Relaxed structures from a DFT study of CH3CH2CH2CH adsorbed on Ni(111)

They can include metastable forms and reference structures, such as a clean host or a free molecule. Learned potentials proposed many of the starting structures, and made any amorphous part.

A slab (C4H8Ni64, net moment 38.4 μB), relaxed in rev-vdW-DF2 with the first 32 atoms held:
76
Lattice="9.8909 0 0 -4.9455 8.5658 0 0 0 25" pbc="T T F"
Ni 0 0 6
Ni 2.473 0 6
Ni 4.946 0 6
Ni 7.418 0 6
Ni -1.236 2.141 6
Ni 1.236 2.141 6
Ni 3.709 2.141 6
Ni 6.182 2.141 6
Ni -2.473 4.283 6
Ni 0 4.283 6
Ni 2.473 4.283 6
Ni 4.946 4.283 6
Ni -3.709 6.424 6
Ni -1.236 6.424 6
Ni 1.236 6.424 6
Ni 3.709 6.424 6
Ni 0 1.428 8.019
Ni 2.473 1.428 8.019
Ni 4.946 1.428 8.019
Ni 7.418 1.428 8.019
Ni -1.236 3.569 8.019
Ni 1.236 3.569 8.019
Ni 3.709 3.569 8.019
Ni 6.182 3.569 8.019
Ni -2.473 5.71 8.019
Ni 0 5.71 8.019
Ni 2.473 5.71 8.019
Ni 4.946 5.71 8.019
Ni -3.709 7.852 8.019
Ni -1.236 7.852 8.019
Ni 1.236 7.852 8.019
Ni 3.709 7.852 8.019
Ni 1.238 0.709 10.031
Ni 3.713 0.71 10.029
Ni 6.182 0.713 10.032
Ni 8.655 0.711 10.029
Ni -0.001 2.852 10.027
Ni 2.475 2.854 10.032
Ni 4.951 2.854 10.028
Ni 7.421 2.86 10.033
Ni -1.235 4.998 10.034
Ni 1.239 4.999 10.027
Ni 3.713 4.998 10.03
Ni 6.187 4.994 10.033
Ni -2.467 7.134 10.037
Ni -0.004 7.133 10.038
Ni 2.475 7.139 10.029
Ni 4.962 7.129 10.056
Ni 2.476 0.038 12.023
Ni 7.411 0.004 12.032
Ni 9.876 0.017 12.028
Ni -1.241 2.147 12.024
Ni 1.235 2.144 12.031
Ni 3.711 2.141 12.029
Ni 6.185 2.146 12.026
Ni 0.029 4.267 12.015
Ni 2.47 4.283 12.031
Ni 4.914 4.262 12.021
Ni 1.23 6.425 12.025
Ni 3.687 6.429 12.026
Ni -0.003 8.562 12.029
Ni -2.474 4.286 12.091
Ni -1.241 6.426 12.114
Ni 6.158 6.439 12.09
C -2.44 5.679 13.403
H -3.444 6.251 13.702
H -0.848 4.987 14.679
H 5.155 4.642 14.792
C -1.895 5.314 14.774
H 7.256 3.285 14.885
H -1.895 6.226 15.404
C 7.186 4.209 15.487
C 5.721 4.556 15.735
H 5.232 3.775 16.333
H 5.619 5.511 16.276
H -2.2 4.003 16.446

A slab (C4H8Ni64, net moment 38.4 μB), relaxed in rev-vdW-DF2 with the first 32 atoms held:
76
Lattice="9.8909 0 0 -4.9455 8.5658 0 0 0 25" pbc="T T F"
Ni 0 0 6
Ni 2.473 0 6
Ni 4.946 0 6
Ni 7.418 0 6
Ni -1.236 2.141 6
Ni 1.236 2.141 6
Ni 3.709 2.141 6
Ni 6.182 2.141 6
Ni -2.473 4.283 6
Ni 0 4.283 6
Ni 2.473 4.283 6
Ni 4.946 4.283 6
Ni -3.709 6.424 6
Ni -1.236 6.424 6
Ni 1.236 6.424 6
Ni 3.709 6.424 6
Ni 0 1.428 8.019
Ni 2.473 1.428 8.019
Ni 4.946 1.428 8.019
Ni 7.418 1.428 8.019
Ni -1.236 3.569 8.019
Ni 1.236 3.569 8.019
Ni 3.709 3.569 8.019
Ni 6.182 3.569 8.019
Ni -2.473 5.71 8.019
Ni 0 5.71 8.019
Ni 2.473 5.71 8.019
Ni 4.946 5.71 8.019
Ni -3.709 7.852 8.019
Ni -1.236 7.852 8.019
Ni 1.236 7.852 8.019
Ni 3.709 7.852 8.019
Ni 1.238 0.715 10.029
Ni 6.188 0.71 10.037
Ni 8.65 0.709 10.038
Ni 0 2.854 10.032
Ni 2.473 2.852 10.029
Ni 4.947 2.851 10.031
Ni 7.422 2.851 10.029
Ni -1.231 4.995 10.028
Ni 1.239 5.001 10.033
Ni 3.708 4.994 10.027
Ni 6.184 4.995 10.032
Ni -2.469 7.139 10.03
Ni 0.005 7.136 10.033
Ni 2.474 7.139 10.034
Ni 4.948 7.141 10.027
Ni 3.725 0.705 10.056
Ni 2.451 0.005 12.026
Ni 9.885 0.001 12.025
Ni 1.23 2.146 12.032
Ni 8.652 2.138 12.029
Ni 3.695 2.159 12.028
Ni 6.185 2.18 12.023
Ni -2.47 4.282 12.029
Ni 0.003 4.288 12.026
Ni 2.469 4.288 12.024
Ni 4.944 4.286 12.031
Ni -1.268 6.403 12.021
Ni 3.738 6.408 12.015
Ni 6.179 6.425 12.031
Ni 4.921 0.015 12.09
Ni 7.413 0.002 12.114
Ni 1.235 6.427 12.092
C 1.27 7.82 13.404
H 0.266 8.394 13.702
H 2.86 7.12 14.678
H -1.032 6.806 14.804
C 1.815 7.456 14.775
H 1.058 5.433 14.894
H 1.822 8.369 15.401
C 0.998 6.359 15.493
C -0.463 6.72 15.745
H -0.957 5.945 16.348
H -0.555 7.677 16.283
H 1.504 6.152 16.451

A slab (C4H8Ni64, net moment 38.4 μB), relaxed in rev-vdW-DF2 with the first 32 atoms held:
76
Lattice="9.8909 0 0 -4.9455 8.5658 0 0 0 25" pbc="T T F"
Ni 0 0 6
Ni 2.473 0 6
Ni 4.946 0 6
Ni 7.418 0 6
Ni -1.236 2.141 6
Ni 1.236 2.141 6
Ni 3.709 2.141 6
Ni 6.182 2.141 6
Ni -2.473 4.283 6
Ni 0 4.283 6
Ni 2.473 4.283 6
Ni 4.946 4.283 6
Ni -3.709 6.424 6
Ni -1.236 6.424 6
Ni 1.236 6.424 6
Ni 3.709 6.424 6
Ni 0 1.428 8.019
Ni 2.473 1.428 8.019
Ni 4.946 1.428 8.019
Ni 7.418 1.428 8.019
Ni -1.236 3.569 8.019
Ni 1.236 3.569 8.019
Ni 3.709 3.569 8.019
Ni 6.182 3.569 8.019
Ni -2.473 5.71 8.019
Ni 0 5.71 8.019
Ni 2.473 5.71 8.019
Ni 4.946 5.71 8.019
Ni -3.709 7.852 8.019
Ni -1.236 7.852 8.019
Ni 1.236 7.852 8.019
Ni 3.709 7.852 8.019
Ni 1.237 0.713 10.034
Ni 3.711 0.716 10.027
Ni 6.186 0.715 10.03
Ni 8.661 0.712 10.037
Ni 0.005 2.851 10.037
Ni 2.469 2.85 10.035
Ni 4.948 2.856 10.029
Ni -1.235 4.992 10.03
Ni 1.24 4.992 10.028
Ni 3.71 4.996 10.031
Ni 6.182 4.994 10.029
Ni -2.473 7.135 10.027
Ni 0.002 7.137 10.031
Ni 2.478 7.137 10.027
Ni 4.948 7.145 10.036
Ni 7.435 2.845 10.057
Ni 4.943 0 12.03
Ni 3.703 2.142 12.024
Ni 6.16 2.145 12.028
Ni 0.003 4.321 12.021
Ni 2.47 4.278 12.026
Ni 4.939 4.287 12.031
Ni 7.404 4.3 12.028
Ni -3.711 6.429 12.023
Ni -1.238 6.427 12.03
Ni 1.237 6.423 12.027
Ni 3.712 6.429 12.024
Ni -2.444 8.549 12.015
Ni 2.44 8.545 12.018
Ni -0.001 0.005 12.109
Ni 1.234 2.141 12.103
Ni 8.63 2.156 12.1
C 0.041 1.406 13.406
H -0.962 1.991 13.71
H 3.639 7.576 14.542
H 1.494 0.469 14.704
C 0.617 1.133 14.789
H 0.991 2.099 15.18
H 5.038 7.013 15.479
C 4.154 7.67 15.513
C 9.499 0.549 15.796
H 8.603 1.194 15.82
H 3.473 7.288 16.287
H 0.065 0.617 16.797

A slab (C4H8Ni64, net moment 38.6 μB), relaxed in rev-vdW-DF2 with the first 32 atoms held:
76
Lattice="9.8909 0 0 -4.9455 8.5658 0 0 0 25" pbc="T T F"
Ni 0 0 6
Ni 2.473 0 6
Ni 4.946 0 6
Ni 7.418 0 6
Ni -1.236 2.141 6
Ni 1.236 2.141 6
Ni 3.709 2.141 6
Ni 6.182 2.141 6
Ni -2.473 4.283 6
Ni 0 4.283 6
Ni 2.473 4.283 6
Ni 4.946 4.283 6
Ni -3.709 6.424 6
Ni -1.236 6.424 6
Ni 1.236 6.424 6
Ni 3.709 6.424 6
Ni 0 1.428 8.019
Ni 2.473 1.428 8.019
Ni 4.946 1.428 8.019
Ni 7.418 1.428 8.019
Ni -1.236 3.569 8.019
Ni 1.236 3.569 8.019
Ni 3.709 3.569 8.019
Ni 6.182 3.569 8.019
Ni -2.473 5.71 8.019
Ni 0 5.71 8.019
Ni 2.473 5.71 8.019
Ni 4.946 5.71 8.019
Ni -3.709 7.852 8.019
Ni -1.236 7.852 8.019
Ni 1.236 7.852 8.019
Ni 3.709 7.852 8.019
Ni 1.24 0.705 10.033
Ni 3.709 0.704 10.033
Ni 6.187 0.708 10.03
Ni 8.665 0.705 10.038
Ni 0.001 2.847 10.027
Ni 2.48 2.847 10.028
Ni 4.952 2.85 10.029
Ni 7.421 2.85 10.028
Ni -1.234 4.991 10.031
Ni 1.242 4.99 10.032
Ni 3.718 4.992 10.03
Ni -2.467 7.135 10.035
Ni 0.004 7.134 10.027
Ni 2.479 7.136 10.028
Ni 4.951 7.136 10.037
Ni 6.188 5.008 10.057
Ni 3.714 2.124 12.023
Ni 6.187 2.125 12.031
Ni 8.662 2.125 12.025
Ni 1.242 2.163 12.014
Ni 0.009 4.269 12.031
Ni 2.479 4.269 12.031
Ni 4.944 4.253 12.028
Ni 7.435 4.252 12.028
Ni -1.193 6.396 12.022
Ni 1.243 6.415 12.028
Ni 3.68 6.399 12.021
Ni 0.001 8.555 12.026
Ni 2.482 8.557 12.028
Ni 6.189 6.385 12.098
Ni -4.937 8.55 12.107
Ni -2.468 8.552 12.093
C -3.694 7.88 13.4
H -3.679 6.724 13.712
H 1.215 1.066 14.661
C -3.645 8.537 14.768
H -1.494 8.52 14.948
H -4.526 8.203 15.35
C -2.363 8.192 15.545
H -2.279 7.095 15.637
H 2.554 1.377 16.839
C 2.609 0.281 16.923
H 3.534 0.031 17.46
H -3.185 8.514 17.54

A slab (C4H8Ni64, net moment 38.6 μB), relaxed in rev-vdW-DF2 with the first 32 atoms held:
76
Lattice="9.8909 0 0 -4.9455 8.5658 0 0 0 25" pbc="T T F"
Ni 0 0 6
Ni 2.473 0 6
Ni 4.946 0 6
Ni 7.418 0 6
Ni -1.236 2.141 6
Ni 1.236 2.141 6
Ni 3.709 2.141 6
Ni 6.182 2.141 6
Ni -2.473 4.283 6
Ni 0 4.283 6
Ni 2.473 4.283 6
Ni 4.946 4.283 6
Ni -3.709 6.424 6
Ni -1.236 6.424 6
Ni 1.236 6.424 6
Ni 3.709 6.424 6
Ni 0 1.428 8.019
Ni 2.473 1.428 8.019
Ni 4.946 1.428 8.019
Ni 7.418 1.428 8.019
Ni -1.236 3.569 8.019
Ni 1.236 3.569 8.019
Ni 3.709 3.569 8.019
Ni 6.182 3.569 8.019
Ni -2.473 5.71 8.019
Ni 0 5.71 8.019
Ni 2.473 5.71 8.019
Ni 4.946 5.71 8.019
Ni -3.709 7.852 8.019
Ni -1.236 7.852 8.019
Ni 1.236 7.852 8.019
Ni 3.709 7.852 8.019
Ni 1.247 0.705 10.037
Ni 3.714 0.705 10.034
Ni 6.18 0.703 10.036
Ni 8.66 0.708 10.03
Ni 0.003 2.85 10.028
Ni 2.474 2.847 10.027
Ni 4.953 2.847 10.028
Ni 7.425 2.849 10.029
Ni 1.239 4.991 10.03
Ni 3.715 4.99 10.031
Ni 6.191 4.992 10.03
Ni -2.467 7.136 10.037
Ni 0.006 7.136 10.037
Ni 2.477 7.134 10.025
Ni 4.952 7.136 10.027
Ni -1.23 5.009 10.057
Ni 1.243 2.125 12.024
Ni 6.187 2.126 12.022
Ni 8.66 2.126 12.03
Ni 3.715 2.164 12.014
Ni 0.017 4.252 12.028
Ni 2.482 4.269 12.031
Ni 4.952 4.27 12.031
Ni 7.417 4.254 12.028
Ni 1.28 6.396 12.018
Ni 3.717 6.414 12.026
Ni 6.153 6.399 12.021
Ni -4.935 8.557 12.027
Ni 2.474 8.555 12.024
Ni -1.23 6.385 12.099
Ni -2.462 8.55 12.1
Ni 0.002 8.554 12.111
C -1.227 7.878 13.407
H -1.191 6.717 13.71
H 1.529 8.073 14.528
H 3.724 1.042 14.702
C -1.301 8.511 14.789
H -2.311 8.299 15.188
H 6.181 0.98 15.475
C 1.171 8.446 15.503
H -0.299 6.881 15.81
C -0.254 7.985 15.79
H 1.869 8.082 16.271
H -0.557 8.325 16.794
